Relaxed crystal structures

UTeO5 (Imma), relaxed in r2SCAN+rVV10:
{"group": "Imma", "cell": {"a": 5.723, "b": 7.898, "c": 9.997}, "sites": [["U", "4a", 0, 0, 0], ["Te", "4e", 0, 0.25, 0.4423], ["O", "4b", 0, 0, 0.5], ["O", "8h", 0, 0.0555, 0.1726], ["O", "8i", 0.2202, 0.25, 0.9553]]}

UTeO5 (Ama2), relaxed in r2SCAN+rVV10:
{"group": "Ama2", "cell": {"a": 7.887, "b": 5.602, "c": 10.728}, "sites": [["U", "4b", 0.25, 0.0234, 0.01], ["Te", "4a", 0, 0, 0.6215], ["O", "8c", 0.9841, 0.236, 0.0104], ["O", "4b", 0.25, 0.4464, 0.0717], ["O", "4b", 0.25, -0.0155, 0.1753], ["O", "4b", 0.25, 0.0421, 0.8437]]}

UO2(SO3) (P21/m), relaxed in r2SCAN+rVV10:
{"group": "P2_1/m", "cell": {"a": 5.263, "b": 9.132, "c": 4.293, "beta": 93.12}, "sites": [["U", "2a", 0, 0, 0], ["S", "2e", 0.2881, 0.25, 0.4261], ["O", "2e", 0.2061, 0.25, 0.0737], ["O", "4f", 0.1337, 0.1143, 0.5216], ["O", "4f", 0.2917, 0.9065, 1.0305]]}

UZrO5 (Cmcm), relaxed in r2SCAN+rVV10:
{"group": "Cmcm", "cell": {"a": 4.164, "b": 23.166, "c": 4.069}, "sites": [["U", "4c", 0, 0.6754, 0.25], ["Zr", "4c", 0, 0.0567, 0.25], ["O", "4c", 0, 0.9643, 0.25], ["O", "4c", 0, 0.5783, 0.25], ["O", "4c", 0, 0.1462, 0.25], ["O", "4c", 0, 0.3364, 0.25], ["O", "4c", 0, 0.7551, 0.25]]}
